Tetragonal YZnGa2Al4 from first principles

YZnGa2Al4 was built from YPdGa2Al4 (P4/mmm; itself a constructed crystal) by replacing Pd by Zn.

How was it computed?
Structure relaxed by PBEsol in our DFT code. Also run on that structure: the hybrid HSE06 (our DFT code). Relaxed separately: the machine-learned potential MACE-MPA-0 and SCAN+rVV10 (VASP).

Computing times, on virtual CPUs of a shared AMD EPYC server
Method | k-points | One run
PBEsol (our DFT code) | 9×9×5 | 22 s on 1 CPU
r2SCAN (our DFT code) | 9×9×5 | 40 s on 1 CPU
SCAN+rVV10 (VASP) | 9×9×5 | not given
HSE06 (our DFT code) | 7×7×4 | 67 s on 2 CPUs
HISS (our DFT code) | 7×7×4 | 69 s on 2 CPUs
MACE-MPA-0 | n/a | under 1 s on 1 CPU
One run is the wall time to compute the 8-atom cell from scratch, at fixed geometry with those k-points, plus any analysis of its bands, orbitals and charges, which differs between methods.

HSE06 tends to make a metal's bands too wide and its moments too large, so a GGA is often nearer to measurement. SCAN+rVV10 is the meta-GGA SCAN with nonlocal correlation for dispersion forces. The density of states is a broadened average over interpolated bands, and can be 20% or more from the value at the Fermi level itself.

Where are the atoms?
data_YZnGa2Al4
_symmetry_space_group_name_H-M 'P4/mmm'
_symmetry_Int_Tables_number 123
_cell_length_a 4.076
_cell_length_b 4.076
_cell_length_c 8.817
_cell_angle_alpha 90
_cell_angle_beta 90
_cell_angle_gamma 90
loop_
_atom_site_label
_atom_site_fract_x
_atom_site_fract_y
_atom_site_fract_z
Al1 0 0.5 0.322
Ga1 0.5 0.5 0.1397
Y1 0 0 0
Zn1 0 0 0.5

What does the calculation predict?
Property | PBEsol | HSE06 | MACE-MPA-0 | SCAN+rVV10
Formation energy (eV/atom) | −0.205 | n/a | −0.224 | −0.256
Volume per atom (Å³) | 18.31 | n/a | 18.62 | 18.26
Bulk modulus (GPa) | n/a | n/a | 72 | n/a
Density of states at E_F (states/eV per atom) | 0.46 | 0.39 | n/a | 0.43
Highest phonon at Γ (cm⁻¹) | 301 | n/a | 282 | n/a

It has no band gap in PBEsol. It has none in HSE06 or HISS either.

What is known of its stability?
At 0 K, PBEsol finds almost no stiffness against one strain.